Relaxed surfaces of In3Sn5Li3 (P63mc)

Miller indices refer to the conventional cell with roughly a = 9.4 Å, c = 7.6 Å. A slab's termination, or an adsorbate's site, needn't be the most stable one. Unless it was free, the lattice is the bulk crystal's, which may come from another functional.

A (10-10) slab (12 In, 12 Li and 20 Sn atoms), relaxed in r2SCAN+rVV10 with the first 18 atoms held:
44
Lattice="7.6656 0 0 0 9.3606 0 0 0 30.5728" pbc="T T F"
Sn 4.702 0 12.584
Sn 7.653 0 12.584
Sn 4.742 4.68 12.634
In 7.627 4.68 12.599
In 3.794 2.353 13.943
In 3.794 7.008 13.943
Sn 0.91 2.383 13.96
Sn 0.91 6.978 13.96
Li 2.165 0 15.296
Li 5.998 0 15.277
Sn 4.742 2.383 16.613
In 7.627 2.353 16.63
Sn 4.742 6.978 16.613
In 7.627 7.008 16.63
Sn 0.91 4.68 17.939
Sn 0.869 0 17.989
Sn 3.82 0 17.989
In 3.794 4.68 17.974
Li 6.265 4.68 7.828
Sn 4.676 2.327 8.228
Sn 4.676 7.034 8.228
In 7.42 2.259 9.026
In 7.42 7.102 9.026
In 4.046 0 9.781
Sn 1.023 4.68 9.79
Sn 3.929 4.68 9.831
Sn 1.157 0 9.854
Li 2.217 2.403 11.249
Li 2.217 6.957 11.249
Li 5.497 2.36 11.252
Li 5.497 7.001 11.252
Li 1.665 2.36 19.321
Li 6.05 2.403 19.324
Li 1.665 7.001 19.321
Li 6.05 6.957 19.324
Sn 4.99 0 20.719
Sn 0.096 4.68 20.742
In 0.214 0 20.791
Sn 4.856 4.68 20.783
In 3.587 2.259 21.547
In 3.587 7.102 21.547
Sn 0.843 2.327 22.344
Sn 0.843 7.034 22.344
Li 2.432 4.68 22.745

A (10-10) slab (12 In, 12 Li and 20 Sn atoms), relaxed in r2SCAN+rVV10 with the first 14 atoms held:
44
Lattice="7.6656 0 0 0 9.3606 0 0 0 29.2366" pbc="T T F"
Sn 4.702 0 12.584
Sn 7.653 0 12.584
Sn 4.742 4.68 12.634
In 7.627 4.68 12.599
In 3.794 2.353 13.943
In 3.794 7.008 13.943
Sn 0.91 2.383 13.96
Sn 0.91 6.978 13.96
Li 2.165 0 15.296
Li 5.998 0 15.277
Sn 4.742 2.383 16.613
In 7.627 2.353 16.63
Sn 4.742 6.978 16.613
In 7.627 7.008 16.63
Li 2.89 4.68 7.355
Li 6.213 4.68 7.842
Sn 4.597 2.353 8.241
Sn 4.597 7.008 8.241
In 7.442 2.274 8.771
In 7.442 7.087 8.771
Sn 1.022 0 9.797
In 3.922 0 9.775
Sn 0.967 4.68 9.759
Sn 3.906 4.68 9.941
Li 5.601 2.338 11.195
Li 5.601 7.023 11.195
Li 2.117 2.343 11.268
Li 2.117 7.018 11.268
Sn 1.018 4.68 17.834
Sn 0.921 0 17.935
Sn 3.864 0 18.027
In 3.892 4.68 18.109
Li 1.699 2.355 19.305
Li 1.699 7.005 19.305
Li 6.185 2.357 19.45
Li 6.185 7.004 19.45
Sn 4.99 0 20.746
Sn 0.215 4.68 20.663
In 0.246 0 20.754
Sn 4.976 4.68 20.824
In 3.602 2.333 21.562
In 3.602 7.028 21.562
Sn 0.88 2.368 22.311
Sn 0.88 6.992 22.311

A (0001) slab (12 In, 12 Li and 20 Sn atoms), relaxed in r2SCAN+rVV10 with the first 22 atoms held:
44
Lattice="9.3606 0 0 -4.6803 8.1065 0 0 0 28.0426" pbc="T T F"
In 0 2.687 11.003
Sn 4.68 2.702 11.029
In -2.353 6.763 11.003
In 2.353 6.763 11.003
Sn 0 5.404 11.911
Sn 2.297 1.326 11.951
Sn 7.063 1.326 11.951
Sn 4.68 5.454 11.951
Li -2.332 4.058 13.207
Li 2.332 4.058 13.207
Li 0 8.097 13.207
In 2.327 1.344 14.836
In 7.033 1.344 14.836
In 4.68 5.419 14.836
Sn 0 5.404 14.862
Sn 4.68 2.702 15.743
Sn 0 2.653 15.784
Sn -2.383 6.78 15.784
Sn 2.383 6.78 15.784
Li 4.68 0.01 17.04
Li 2.349 4.048 17.04
Li 7.012 4.048 17.04
Sn 0 5.404 6.504
In 2.229 1.287 7.818
In 7.131 1.287 7.818
In 4.68 5.532 7.818
Sn 4.68 2.702 8.008
Sn 0 2.942 8.05
Sn -2.132 6.635 8.05
Sn 2.132 6.635 8.05
Li -2.317 4.067 9.555
Li 2.317 4.067 9.555
Li 0 8.08 9.555
Sn 4.68 2.702 18.649
In 0 2.571 18.697
In -2.454 6.821 18.697
In 2.454 6.821 18.697
Sn 0 5.404 19.355
Sn 2.34 1.351 19.863
Sn 7.021 1.351 19.863
Sn 4.68 5.405 19.863
Li -2.253 4.104 20.549
Li 2.253 4.104 20.549
Li 0 8.006 20.549

A (11-20) slab (18 In, 18 Li and 30 Sn atoms), relaxed in r2SCAN+rVV10 with the first 22 atoms held:
66
Lattice="7.6656 0 0 0 16.213 0 0 0 26.0837" pbc="T T F"
Sn 4.742 1.326 11.936
In 7.627 1.344 11.906
Li 2.165 4.048 11.885
Li 5.998 4.058 11.902
Sn 0.91 6.78 11.85
In 3.794 6.763 11.88
Sn 4.742 9.433 11.85
In 7.627 9.45 11.88
Li 2.165 12.155 11.902
Li 5.998 12.165 11.885
Sn 0.91 14.887 11.936
In 3.794 14.869 11.906
Sn 0.91 2.653 14.233
In 3.794 2.687 14.233
Sn 4.702 5.404 14.233
Sn 7.653 5.404 14.233
Li 2.165 8.116 14.233
Li 5.998 8.097 14.233
Sn 0.869 10.809 14.233
Sn 3.82 10.809 14.233
In 7.627 13.526 14.233
Sn 4.742 13.56 14.233
Sn 4.697 1.592 6.943
Sn 0.674 6.517 6.86
Sn 4.507 9.696 6.86
Sn 0.864 14.621 6.943
Li 6.546 4.05 7.308
Li 2.713 12.163 7.308
In 7.449 0.985 7.48
In 3.616 15.228 7.48
Li 2.476 4.374 7.585
Li 6.308 11.839 7.585
In 3.322 7.27 7.672
In 7.155 8.944 7.672
Sn 3.822 2.646 9.546
Sn 0.865 2.736 9.479
Sn 4.739 5.438 9.473
In 7.661 5.557 9.495
In 3.828 10.656 9.495
Sn 0.906 10.776 9.473
Sn 4.697 13.477 9.479
Sn 7.655 13.567 9.546
Li 5.584 0.014 9.601
Li 1.751 16.199 9.601
Sn 4.73 1.137 16.493
Li 5.384 3.927 16.543
Li 1.551 12.286 16.543
Sn 0.897 15.076 16.493
In 7.585 1.533 16.611
In 3.752 14.681 16.611
Li 2.058 4.002 16.733
In 3.814 6.699 16.691
Sn 0.916 6.772 16.656
Sn 4.749 9.441 16.656
In 7.647 9.514 16.691
Li 5.891 12.211 16.733
In 7.376 4.922 18.524
In 3.544 11.291 18.524
Sn 3.76 2.655 18.74
Sn 7.592 13.558 18.74
Li 6.405 0.221 19.01
Li 2.572 15.992 19.01
Sn 0.934 2.452 19.178
Sn 4.642 5.34 19.172
Sn 0.809 10.873 19.172
Sn 4.767 13.762 19.178

A (21-30) slab (24 In, 24 Li and 40 Sn atoms), relaxed in r2SCAN+rVV10 with the first 34 atoms held:
88
Lattice="7.6656 0 0 0 24.7658 0 0 0 26.581" pbc="T T F"
Sn 0.869 19.459 11.248
Sn 3.82 19.459 11.248
Sn 0.91 7.108 11.285
In 3.794 7.086 11.259
Li 5.998 4.426 11.749
Li 2.165 4.419 11.768
Li 2.165 16.815 11.757
Li 5.998 16.796 11.76
Sn 4.742 1.737 12.232
In 7.627 1.759 12.258
Sn 4.702 14.152 12.269
Sn 7.653 14.152 12.269
Sn 0.91 23.898 12.733
Sn 0.91 11.45 12.789
In 3.794 11.484 12.783
In 3.794 23.886 12.766
Li 2.165 21.221 13.283
Li 5.998 21.234 13.298
Sn 4.742 6.24 13.792
In 7.627 6.206 13.798
Sn 4.742 18.558 13.848
In 7.627 18.57 13.815
Sn 0.869 3.538 14.312
Sn 3.82 3.538 14.312
In 3.794 15.931 14.323
Sn 0.91 15.953 14.349
Li 2.165 0.894 14.821
Li 5.998 0.875 14.824
Li 2.165 13.264 14.832
Li 5.998 13.271 14.813
Sn 4.742 10.581 15.296
In 7.627 10.604 15.322
Sn 4.702 22.997 15.333
Sn 7.653 22.997 15.333
Sn 4.616 0.959 7.419
Sn 4.732 13.15 7.452
Li 6.166 3.229 7.897
Sn 0.718 22.619 7.884
Sn 1.046 10.233 7.963
In 7.475 12.777 8.105
Sn 3.895 10.535 8.311
In 7.242 0.385 8.425
Li 2.371 7.522 8.549
Li 6.213 8.244 8.473
In 3.316 23.567 8.601
Li 6.521 20.338 8.78
Sn 4.642 17.823 8.942
Li 2.504 20.578 8.914
Sn 4.655 5.426 9.084
Sn 7.555 5.376 9.255
In 7.464 17.491 9.406
In 3.798 2.649 9.615
Sn 1.04 14.942 9.608
In 3.973 15.037 9.583
Sn 0.921 2.677 9.678
Li 2.18 12.153 10.095
Li 5.498 12.33 10.284
In 0.063 9.786 10.661
Sn 4.767 22.141 10.681
In 0.024 22.214 10.656
Sn 4.849 9.633 10.877
Sn 1.017 8.057 15.704
In 3.896 7.904 15.92
In 3.857 20.242 15.925
Sn 0.934 20.315 15.9
Li 1.665 5.36 16.297
Li 6.013 5.537 16.486
Sn 4.754 15.012 16.903
In 0.14 2.653 16.998
Sn 4.873 2.748 16.973
In 7.631 15.041 16.966
In 3.631 0.199 17.175
Sn 3.722 12.314 17.326
Sn 0.822 12.263 17.497
Sn 0.81 24.633 17.639
Li 6.337 21.878 17.667
Li 2.688 22.118 17.801
Li 6.204 10.168 18.032
In 7.148 18.889 17.98
Li 2.38 9.446 18.108
In 3.409 17.304 18.156
Sn 0.062 7.155 18.27
In 3.642 4.913 18.476
Sn 4.879 7.457 18.618
Li 2.334 14.461 18.684
Sn 4.55 19.837 18.697
Sn 0.9 4.54 19.129
Sn 0.783 16.731 19.162
